Relaxed structures from a DFT study of B on Si's site next to B on Si's site in SiC (F-43m)

They can include metastable forms and reference structures, such as a clean host or a free molecule. Learned potentials proposed many of the starting structures, and made any amorphous part.

A periodic cell (B2C128Si126, charge -2), relaxed in DD-r2SCAN (15.3% exact exchange):
256
Lattice="-8.6887 8.6887 8.6887 8.6887 -8.6887 8.6887 8.6887 8.6887 -8.6887" pbc="T T T"
Si 6.519 8.68 -6.52
C 5.427 7.604 -5.429
C 9.77 7.587 -5.446
C 7.601 9.773 -5.431
C 5.425 11.948 -5.425
Si 6.519 6.513 -4.353
Si 10.859 6.513 -4.354
Si 8.689 8.678 -4.355
Si 6.512 10.859 -4.343
C 7.602 3.26 -3.259
C 11.946 3.258 -3.259
C 5.427 5.435 -3.259
C 9.774 5.43 -3.259
C 7.601 7.602 -3.259
C 5.426 9.777 -3.255
Si 2.173 4.346 -2.174
Si 6.514 4.346 -2.175
Si 10.862 4.347 -2.174
Si 4.335 6.527 -2.175
Si 8.688 6.516 -2.174
Si 6.512 8.69 -2.174
Si 4.325 10.864 -2.168
C 3.257 1.085 -1.086
C 7.601 1.085 -1.086
C 1.087 3.258 -1.086
C 5.429 3.258 -1.086
C 9.776 3.258 -1.086
C 3.257 5.432 -1.085
C 7.601 5.432 -1.085
C 1.085 7.606 -1.086
C 5.425 7.607 -1.085
C 3.241 9.789 -1.082
C 7.602 9.774 -1.085
C 5.428 11.947 -1.086
C 3.241 14.105 -1.09
C 1.085 16.288 -1.086
Si 8.688 0 0.003
Si 2.173 2.17 0.003
Si 6.514 2.17 0.003
Si 10.862 2.17 0.002
Si 15.203 2.169 0.002
Si -0.001 4.347 0
Si 4.344 4.346 0.002
Si 8.688 4.344 0.003
Si 2.167 6.526 -0.004
Si 6.512 6.518 0.001
Si 4.326 8.703 -0.005
Si 8.688 8.686 0.002
Si 2.093 10.903 -0.042
Si 6.511 10.862 -0.001
Si 4.325 13.029 -0.003
Si 2.133 15.16 0.002
Si 0 17.366 0
C 1.02 14.043 1.01
C 7.601 -1.085 1.088
C 11.946 -1.085 1.09
C 1.085 1.085 1.086
C 5.427 1.082 1.087
C 9.774 1.086 1.087
C 14.116 1.085 1.091
C -1.088 3.259 1.088
C 3.262 3.258 1.091
C 7.602 3.257 1.087
C 11.946 3.259 1.088
C 1.087 5.431 1.086
C 5.431 5.429 1.089
C 9.776 5.43 1.087
C 3.257 7.604 1.087
C 7.602 7.599 1.09
C 1.084 9.777 1.084
C 5.427 9.775 1.086
C 3.241 11.943 1.072
C -1.087 16.287 1.085
Si -0.005 10.897 2.127
Si 2.133 13.035 2.127
Si 0.007 15.16 2.128
Si 8.689 -2.161 2.183
Si 2.17 -0.01 2.169
Si 6.519 0.004 2.181
Si 10.859 0.003 2.183
Si 0 2.17 2.172
Si 4.353 2.172 2.183
Si 8.689 2.172 2.183
Si 13.023 2.169 2.183
Si 2.175 4.346 2.175
Si 6.52 4.341 2.184
Si 10.856 4.34 2.182
Si -0.002 6.528 2.163
Si 4.344 6.518 2.174
Si 8.687 6.507 2.184
Si 2.163 8.7 2.161
Si 6.512 8.687 2.174
Si 4.326 10.866 2.158
C -1.082 9.788 3.245
C -3.245 11.951 3.244
C 3.244 14.113 3.244
C 7.601 -3.257 3.259
C 11.946 -3.255 3.259
C 5.427 -1.088 3.257
C 9.77 -1.071 3.274
C 3.257 1.083 3.258
C 7.602 1.087 3.262
C 11.933 1.092 3.273
C 1.086 3.258 3.259
C 5.444 3.254 3.273
C 9.773 3.258 3.262
C -1.087 5.434 3.255
C 3.264 5.428 3.264
C 7.607 5.417 3.272
C -3.255 7.607 3.254
C 1.087 7.604 3.257
C 5.433 7.598 3.263
C 3.257 9.774 3.257
C 7.602 9.771 3.262
C 1.085 11.947 3.255
C 5.425 11.946 3.254
C -1.087 14.118 3.255
Si 8.688 -4.342 4.345
Si 6.519 -2.163 4.348
Si 10.859 -2.162 4.348
Si 4.351 0.004 4.349
Si 13.024 0.003 4.348
Si 2.176 2.171 4.345
Si -0.001 4.346 4.342
Si -2.176 6.518 4.343
Si 2.174 6.518 4.343
Si -4.345 8.687 4.343
Si -0.002 8.698 4.333
Si 4.344 8.687 4.343
Si -2.169 10.864 4.333
Si 2.167 10.865 4.335
Si 6.512 10.86 4.343
Si 0 13.033 4.334
Si 4.335 13.036 4.334
Si 8.695 0.044 4.389
Si 6.556 2.181 4.388
Si 10.822 2.17 4.39
Si 4.362 4.342 4.357
Si 8.683 4.308 4.39
Si 13.015 4.339 4.359
Si 6.522 6.504 4.357
Si 10.852 6.505 4.356
Si 8.687 8.677 4.354
C 7.601 -5.431 5.429
C 5.427 -3.258 5.426
C 9.774 -3.257 5.431
C 3.257 -1.087 5.427
C 7.602 -1.083 5.432
C 11.933 -1.072 5.436
C 1.085 1.082 5.426
C 5.432 1.086 5.431
C -1.087 3.259 5.43
C 3.26 3.257 5.432
C 11.93 3.262 5.445
C -3.261 5.43 5.431
C 1.086 5.431 5.43
C 5.456 5.413 5.448
C 9.773 5.428 5.433
C -1.087 7.606 5.427
C 3.264 7.597 5.433
C 7.607 7.589 5.444
C -3.257 9.776 5.428
C 1.087 9.775 5.43
C 5.431 9.772 5.432
C -5.427 11.947 5.426
C 9.709 1.162 5.507
C 7.669 3.192 5.501
Si 6.514 -4.342 6.515
Si 4.353 -2.161 6.516
Si 8.689 -2.161 6.517
Si 2.176 0 6.516
Si 6.556 0.043 6.526
Si 10.822 0.045 6.515
Si 0 2.17 6.515
Si 4.36 2.176 6.521
Si -2.178 4.343 6.518
Si 2.176 4.344 6.517
Si 6.59 4.311 6.549
Si -4.362 6.502 6.522
Si -0.001 6.519 6.515
Si 4.363 6.504 6.519
Si -6.522 8.679 6.521
Si -2.177 8.687 6.516
Si 2.175 8.686 6.515
Si 6.52 8.677 6.52
Si -4.345 10.859 6.515
Si -0.001 10.861 6.514
Si 4.344 10.859 6.515
B 8.686 2.209 6.553
Si 10.782 4.302 6.559
Si 8.683 6.471 6.553
C 7.669 1.156 7.537
C 7.602 -7.603 7.604
C 5.429 -5.43 7.603
C 3.262 -3.254 7.602
C 7.602 -3.258 7.601
C 1.086 -1.086 7.603
C 5.444 -1.072 7.598
C 3.26 1.087 7.602
C 1.085 3.258 7.603
C 5.435 3.258 7.603
C 9.631 3.258 7.603
C -1.087 5.431 7.602
C 3.26 5.429 7.604
C -3.264 7.598 7.602
C 1.086 7.602 7.603
C 5.444 7.588 7.607
C 3.262 9.77 7.603
C 7.669 5.36 7.669
Si 4.344 -4.343 8.691
Si 2.175 -2.17 8.691
Si 6.52 -2.161 8.686
Si 4.362 0.013 8.687
Si 8.683 0.045 8.653
Si 2.176 2.172 8.689
Si 6.59 2.205 8.656
Si 0 4.346 8.691
Si 4.36 4.34 8.685
B 8.686 4.307 8.652
Si -2.177 6.515 8.691
Si 2.176 6.516 8.69
Si 6.556 6.473 8.68
Si -4.354 8.678 8.692
Si 4.353 8.677 8.689
C 7.669 3.324 9.705
C 5.431 -3.255 9.774
C 3.264 -1.081 9.773
C 7.607 -1.072 9.761
C 1.086 1.086 9.775
C 5.456 1.103 9.758
C -1.087 3.258 9.776
C 3.26 3.259 9.774
C -3.263 5.428 9.772
C 1.085 5.435 9.779
C 5.432 5.43 9.775
C -5.445 7.588 9.769
Si 6.522 0.013 10.848
Si 4.363 2.174 10.848
Si 6.556 4.335 10.818
Si 6.512 -4.343 10.863
Si 4.344 -2.171 10.863
Si 2.174 -0.001 10.862
Si -0.001 2.17 10.863
Si -2.177 4.346 10.86
Si 2.176 4.345 10.861
Si -4.354 6.513 10.858
Si 4.351 6.512 10.857
C 3.257 -3.257 11.948
C 1.087 -1.088 11.949
C 3.264 1.088 11.942
C 1.086 3.258 11.947
Si 2.175 2.17 13.031
Si 4.353 4.345 13.022
C 3.257 -1.087 14.118
C 1.087 1.085 14.119
Si -0.001 2.17 15.206

A periodic cell (B2C128Si126, charge -1, net moment 1 μB), relaxed in r2SCAN:
256
Lattice="-8.7134 8.7134 8.7134 8.7134 -8.7134 8.7134 8.7134 8.7134 -8.7134" pbc="T T T"
C 7.621 7.623 -7.622
C 9.797 7.615 -5.454
C 7.621 5.447 -5.447
C 7.62 9.803 -5.444
Si 6.533 6.534 -4.362
Si 10.887 6.533 -4.363
Si 8.711 8.707 -4.363
Si 6.529 10.891 -4.354
C 7.622 3.27 -3.268
C 11.979 3.266 -3.268
C 9.8 5.446 -3.267
C 5.438 5.453 -3.267
C 7.62 7.625 -3.267
C 5.436 9.808 -3.262
Si 8.713 2.18 -2.181
Si 2.179 4.356 -2.18
Si 6.531 4.36 -2.181
Si 10.892 4.359 -2.18
Si 4.344 6.547 -2.179
Si 8.711 6.536 -2.18
Si 6.529 8.716 -2.178
Si 4.337 10.898 -2.171
C 3.266 1.089 -1.09
C 7.624 1.09 -1.09
C 16.336 1.088 -1.086
C 1.09 3.267 -1.088
C 5.444 3.268 -1.09
C 9.803 3.268 -1.089
C 14.157 3.267 -1.088
C 3.266 5.447 -1.088
C 7.62 5.448 -1.089
C 5.436 7.631 -1.087
C 3.238 9.823 -1.084
C 7.622 9.801 -1.087
C 5.441 11.982 -1.088
C 1.088 16.336 -1.088
C 1.086 12.178 -0.891
Si 8.713 0 -0.001
Si 2.178 2.176 0.003
Si 6.532 2.177 -0.001
Si 10.893 2.176 0
Si 15.244 2.176 0.004
Si -0.001 4.356 0.002
Si 4.356 4.357 0.001
Si 8.712 4.358 0
Si 2.175 6.538 -0.001
Si 6.529 6.537 0.002
Si 4.339 8.725 -0.001
Si 8.711 8.711 0.004
Si 2.136 10.924 0.009
Si 6.53 10.891 0.001
Si 4.348 13.072 0.002
Si 2.146 15.219 0.007
Si -0.002 17.419 0.002
C -1.018 12.053 1.019
C 1.034 14.109 1.039
C 7.623 -1.09 1.088
C 11.979 -1.088 1.093
C 1.087 1.089 1.09
C 5.441 1.086 1.088
C 9.801 1.089 1.089
C 14.152 1.089 1.097
C -1.093 3.268 1.092
C 3.27 3.267 1.093
C 7.622 3.267 1.089
C 11.979 3.268 1.09
C 1.089 5.446 1.09
C 5.446 5.444 1.093
C 9.803 5.447 1.09
C 3.265 7.624 1.091
C 7.623 7.618 1.096
C 1.084 9.804 1.088
C 5.442 9.801 1.091
C 3.272 11.984 1.099
Si -0.006 10.93 2.14
Si 2.146 13.076 2.15
Si 0 15.219 2.15
Si 8.711 -2.175 2.182
Si 2.174 -0.007 2.177
Si 6.531 -0.002 2.176
Si 10.889 0.003 2.185
Si 15.247 -0.006 2.178
Si -0.003 2.176 2.18
Si 4.36 2.176 2.185
Si 8.711 2.177 2.179
Si 13.057 2.177 2.19
Si 2.181 4.357 2.183
Si 6.538 4.354 2.187
Si 10.889 4.356 2.182
Si -0.001 6.547 2.168
Si 4.357 6.535 2.182
Si 8.713 6.524 2.191
Si 2.171 8.719 2.174
Si 6.532 8.709 2.182
Si 4.353 10.893 2.18
C 7.623 -3.269 3.267
C 11.979 -3.264 3.269
C 5.442 -1.092 3.266
C 9.798 -1.08 3.277
C 14.152 -1.085 3.272
C 3.264 1.087 3.267
C 7.618 1.085 3.262
C 11.957 1.096 3.29
C 1.088 3.268 3.268
C 5.456 3.264 3.278
C 9.799 3.266 3.264
C 14.149 3.269 3.275
C 3.274 5.443 3.275
C 7.629 5.424 3.288
C -1.091 5.452 3.262
C 1.089 7.625 3.267
C 5.45 7.617 3.275
C -1.085 9.818 3.254
C 3.267 9.8 3.269
C 7.623 9.798 3.272
C -3.254 11.986 3.253
C 1.088 11.982 3.266
C 3.256 14.157 3.259
Si -0.001 8.723 4.347
Si -2.176 10.896 4.347
Si -0.002 13.072 4.349
Si 8.713 -4.358 4.357
Si 6.531 -2.181 4.355
Si 10.889 -2.172 4.361
Si 4.353 -0.001 4.356
Si 8.7 0.01 4.368
Si 13.058 0.005 4.363
Si 2.178 2.178 4.358
Si 6.547 2.17 4.372
Si 10.845 2.185 4.392
Si 8.718 4.315 4.392
Si -0.002 4.36 4.355
Si 4.372 4.354 4.372
Si 13.052 4.355 4.369
Si -2.181 6.539 4.353
Si 2.181 6.535 4.358
Si 6.543 6.521 4.372
Si 10.884 6.53 4.363
Si 4.358 8.709 4.358
Si 8.712 8.703 4.367
Si 2.174 10.895 4.35
Si 6.534 10.889 4.359
Si 4.347 13.07 4.35
C 7.624 -5.447 5.447
C 5.441 -3.269 5.444
C 9.801 -3.269 5.446
C 3.264 -1.09 5.445
C 7.618 -1.095 5.442
C 1.087 1.087 5.444
C 5.441 1.085 5.443
C -1.092 3.269 5.445
C 3.268 3.266 5.448
C -3.271 5.447 5.445
C 1.088 5.446 5.446
C 9.798 5.444 5.447
C -1.09 7.628 5.441
C 3.276 7.615 5.449
C -3.266 9.805 5.442
C 1.091 9.802 5.445
C 5.447 9.799 5.449
C -5.443 11.981 5.441
C 11.957 -1.067 5.453
C 9.701 1.158 5.515
C 7.698 3.165 5.517
C 11.952 3.272 5.467
C 5.481 5.419 5.466
C 7.629 7.61 5.462
B 8.515 1.983 6.34
Si 8.713 -6.538 6.537
Si 6.532 -4.358 6.535
Si 4.36 -2.172 6.533
Si 8.711 -2.178 6.534
Si 2.178 0.001 6.535
Si 6.547 0.015 6.527
Si 10.845 0.035 6.543
Si -0.002 2.177 6.535
Si 4.364 2.182 6.539
Si -2.184 4.357 6.535
Si 2.18 4.357 6.536
Si -4.361 6.536 6.537
Si -0.002 6.537 6.532
Si 4.377 6.52 6.54
Si -6.54 8.707 6.538
Si -2.18 8.716 6.533
Si 2.182 8.709 6.534
Si 6.538 8.703 6.54
Si -4.357 10.891 6.533
Si 4.356 10.889 6.534
Si 6.606 4.318 6.58
Si 10.85 4.366 6.567
Si 8.707 6.496 6.574
C 7.698 1.16 7.522
C 3.27 -3.264 7.625
C 7.622 -3.269 7.624
C 1.088 -1.089 7.625
C 5.456 -1.079 7.621
C 9.799 -1.093 7.623
C 3.268 1.091 7.623
C 1.088 3.267 7.625
C 5.447 3.266 7.623
C -1.091 5.446 7.623
C 3.269 5.444 7.626
C -5.442 5.455 7.627
C -3.267 7.627 7.624
C 1.089 7.623 7.624
C 5.459 7.61 7.63
C 3.271 9.798 7.625
C 7.695 5.375 7.696
Si 4.356 -4.356 8.715
Si 2.181 -2.174 8.715
Si 6.538 -2.171 8.711
Si 4.372 0.014 8.711
Si 8.718 0.035 8.672
Si 2.18 2.179 8.714
Si 6.606 2.223 8.675
Si -0.002 4.357 8.715
Si 4.367 4.355 8.712
B 8.705 4.357 8.714
Si -2.181 6.535 8.713
Si 2.181 6.535 8.714
Si 6.57 6.496 8.708
Si -4.366 8.707 8.714
Si 4.364 8.703 8.715
C 5.446 -3.264 9.801
C 3.274 -1.082 9.8
C 7.629 -1.069 9.781
C 1.088 1.088 9.803
C 5.481 1.109 9.777
C -1.091 3.266 9.804
C 3.269 3.269 9.801
C -3.269 5.446 9.803
C 1.088 5.448 9.805
C 5.446 5.446 9.803
C -5.458 7.615 9.801
Si 6.529 -4.355 10.895
Si 4.357 -2.175 10.892
Si 2.181 0 10.892
Si 6.543 0.015 10.879
Si -0.002 2.175 10.894
Si 4.377 2.183 10.877
Si -2.181 4.356 10.892
Si 2.181 4.357 10.892
Si 6.57 4.351 10.853
Si -4.367 6.532 10.89
Si 4.361 6.532 10.89
C 3.265 -3.266 11.982
C 1.089 -1.09 11.982
C 5.45 -1.083 11.974
C 3.276 1.092 11.972
C -3.267 3.266 11.984
C 1.089 3.266 11.98
Si 4.358 0.001 13.066
Si 2.182 2.176 13.066
Si 4.364 4.357 13.06
C 3.267 -1.088 14.157
C 1.091 1.088 14.159

A periodic cell (B2C128Si126, charge -2), relaxed in r2SCAN:
256
Lattice="-8.7134 8.7134 8.7134 8.7134 -8.7134 8.7134 8.7134 8.7134 -8.7134" pbc="T T T"
Si 6.538 8.704 -6.539
C 9.798 7.609 -5.461
C 5.443 7.626 -5.444
C 7.623 9.801 -5.447
C 5.44 11.982 -5.441
Si 6.538 6.531 -4.366
Si 10.89 6.532 -4.367
Si 8.714 8.702 -4.367
Si 6.53 10.89 -4.356
C 7.624 3.269 -3.268
C 11.98 3.267 -3.269
C 9.802 5.446 -3.268
C 5.443 5.45 -3.268
C 7.623 7.623 -3.269
C 5.441 9.805 -3.265
Si 2.18 4.359 -2.181
Si 6.533 4.358 -2.181
Si 10.893 4.359 -2.18
Si 4.347 6.545 -2.181
Si 8.713 6.535 -2.181
Si 6.53 8.714 -2.18
Si 4.337 10.895 -2.175
C 3.267 1.088 -1.089
C 7.622 1.088 -1.089
C 1.09 3.267 -1.089
C 5.445 3.267 -1.089
C 9.804 3.267 -1.089
C 3.267 5.447 -1.089
C 7.622 5.447 -1.089
C 1.088 7.628 -1.089
C 5.44 7.629 -1.088
C 3.25 9.817 -1.085
C 7.623 9.801 -1.088
C 5.443 11.981 -1.089
C 3.25 14.145 -1.093
C 1.088 16.334 -1.089
Si 8.713 0 0.003
Si 2.18 2.176 0.003
Si 6.533 2.177 0.003
Si 10.893 2.176 0.002
Si 15.246 2.176 0.002
Si -0.001 4.359 0
Si 4.356 4.358 0.002
Si 8.713 4.356 0.003
Si 2.173 6.545 -0.004
Si 6.53 6.537 0.001
Si 4.339 8.727 -0.005
Si 8.712 8.711 0.002
Si 2.099 10.934 -0.043
Si 6.529 10.893 -0.001
Si 4.337 13.066 -0.003
Si 2.14 15.203 0.002
Si 0 17.416 0
C 1.023 14.082 1.013
C 7.623 -1.088 1.091
C 11.98 -1.089 1.092
C 1.088 1.088 1.089
C 5.443 1.085 1.09
C 9.802 1.089 1.09
C 14.156 1.088 1.094
C -1.091 3.268 1.091
C 3.271 3.267 1.094
C 7.624 3.266 1.09
C 11.98 3.268 1.091
C 1.09 5.447 1.089
C 5.447 5.445 1.092
C 9.804 5.446 1.091
C 3.266 7.625 1.09
C 7.624 7.621 1.094
C 1.087 9.805 1.087
C 5.443 9.803 1.089
C 3.25 11.977 1.075
C -1.09 16.334 1.088
Si -0.005 10.928 2.133
Si 2.14 13.072 2.134
Si 0.007 15.204 2.134
Si 8.714 -2.167 2.19
Si 2.177 -0.01 2.175
Si 6.538 0.004 2.188
Si 10.89 0.003 2.189
Si 0 2.176 2.178
Si 4.365 2.178 2.19
Si 8.713 2.179 2.19
Si 13.06 2.175 2.189
Si 2.181 4.359 2.181
Si 6.538 4.354 2.19
Si 10.887 4.352 2.188
Si -0.002 6.547 2.169
Si 4.356 6.537 2.18
Si 8.712 6.525 2.19
Si 2.169 8.725 2.167
Si 6.531 8.712 2.18
Si 4.339 10.897 2.165
C 7.623 -3.266 3.269
C 11.98 -3.265 3.268
C 5.443 -1.091 3.266
C 9.798 -1.074 3.283
C 3.267 1.086 3.267
C 7.624 1.09 3.272
C 11.967 1.094 3.282
C 1.089 3.268 3.268
C 5.459 3.263 3.282
C 9.801 3.267 3.271
C -1.09 5.45 3.264
C 3.273 5.444 3.273
C 7.628 5.432 3.282
C -3.265 7.628 3.264
C 1.09 7.626 3.266
C 5.449 7.62 3.272
C -1.085 9.816 3.254
C 3.266 9.802 3.266
C 7.624 9.798 3.271
C -3.254 11.985 3.254
C 1.088 11.981 3.264
C 5.44 11.98 3.263
C -1.09 14.158 3.264
C 3.253 14.154 3.253
Si -0.002 8.723 4.345
Si -2.175 10.894 4.345
Si 2.173 10.896 4.347
Si 0 13.07 4.346
Si 4.347 13.073 4.347
Si 8.713 -4.354 4.357
Si 6.538 -2.169 4.361
Si 10.89 -2.168 4.36
Si 4.364 0.004 4.361
Si 8.72 0.045 4.402
Si 13.061 0.003 4.36
Si 2.182 2.177 4.357
Si 6.575 2.188 4.401
Si 10.853 2.176 4.402
Si 8.708 4.32 4.402
Si -0.001 4.359 4.355
Si 4.375 4.355 4.37
Si 13.052 4.351 4.371
Si -2.183 6.537 4.355
Si 2.18 6.536 4.356
Si 6.541 6.523 4.369
Si 10.883 6.524 4.368
Si -4.357 8.711 4.356
Si 4.356 8.712 4.355
Si 8.712 8.701 4.367
Si 6.53 10.891 4.355
C 7.622 -5.446 5.445
C 5.443 -3.267 5.442
C 9.802 -3.267 5.446
C 3.267 -1.09 5.443
C 7.624 -1.085 5.447
C 1.088 1.085 5.442
C 5.448 1.09 5.447
C -1.09 3.268 5.445
C 3.269 3.266 5.448
C -3.271 5.446 5.446
C 1.089 5.446 5.446
C 9.8 5.443 5.448
C -1.09 7.628 5.442
C 3.273 7.619 5.448
C -3.267 9.804 5.443
C 1.09 9.802 5.445
C 5.447 9.8 5.447
C -5.442 11.981 5.442
C 11.967 -1.075 5.451
C 9.736 1.166 5.523
C 7.692 3.201 5.518
C 11.964 3.271 5.46
C 5.471 5.429 5.463
C 7.628 7.61 5.46
Si 6.533 -4.354 6.534
Si 4.365 -2.167 6.535
Si 8.713 -2.167 6.536
Si 2.182 0 6.534
Si 6.575 0.044 6.545
Si 10.853 0.045 6.533
Si 0 2.176 6.533
Si 4.372 2.182 6.54
Si -2.184 4.356 6.536
Si 2.183 4.357 6.535
Si -4.375 6.521 6.541
Si -0.001 6.537 6.533
Si 4.375 6.522 6.537
Si -6.54 8.704 6.54
Si -2.183 8.711 6.534
Si 2.181 8.711 6.533
Si 6.538 8.702 6.538
Si -4.357 10.89 6.534
Si -0.001 10.892 6.533
Si 4.356 10.89 6.534
B 8.711 2.215 6.572
Si 6.609 4.324 6.568
Si 10.813 4.314 6.578
Si 8.708 6.49 6.572
C 7.624 -7.625 7.626
C 5.445 -5.446 7.624
C 3.271 -3.263 7.624
C 7.624 -3.267 7.623
C 1.089 -1.089 7.625
C 5.459 -1.075 7.62
C 3.269 1.091 7.623
C 7.692 1.16 7.558
C 1.089 3.267 7.624
C 5.45 3.267 7.624
C 9.657 3.267 7.624
C -1.09 5.447 7.624
C 3.269 5.444 7.626
C -3.273 7.619 7.623
C 1.089 7.624 7.624
C 5.459 7.61 7.629
C 3.271 9.798 7.625
C 7.692 5.374 7.691
Si 4.356 -4.355 8.715
Si 2.181 -2.176 8.716
Si 6.538 -2.167 8.711
Si 4.375 0.013 8.712
Si 8.708 0.045 8.677
Si 2.183 2.178 8.714
Si 6.609 2.211 8.681
B 8.711 4.319 8.677
Si 0 4.359 8.716
Si 4.372 4.352 8.709
Si -2.183 6.534 8.716
Si 2.182 6.535 8.715
Si 6.575 6.491 8.704
Si -4.366 8.703 8.716
Si 4.365 8.702 8.714
C 7.692 3.334 9.731
C 5.447 -3.265 9.802
C 3.273 -1.084 9.801
C 7.628 -1.075 9.789
C 1.089 1.089 9.803
C 5.471 1.106 9.786
C -1.09 3.267 9.804
C 3.269 3.269 9.801
C -3.272 5.443 9.8
C 5.448 5.445 9.802
C 1.088 5.45 9.807
C -5.46 7.61 9.798
Si 6.575 4.347 10.848
Si 6.53 -4.356 10.894
Si 4.356 -2.177 10.894
Si 2.18 -0.002 10.893
Si 6.541 0.012 10.88
Si -0.001 2.176 10.894
Si 4.375 2.18 10.879
Si -2.183 4.359 10.891
Si 2.182 4.357 10.892
Si -4.366 6.532 10.889
Si 4.364 6.531 10.888
C 3.266 -3.267 11.983
C 1.09 -1.091 11.983
C 3.273 1.091 11.976
C 1.089 3.267 11.981
Si 2.181 2.176 13.068
Si 4.365 4.357 13.059
C 3.266 -1.091 14.159
C 1.09 1.088 14.16
Si -0.001 2.176 15.249
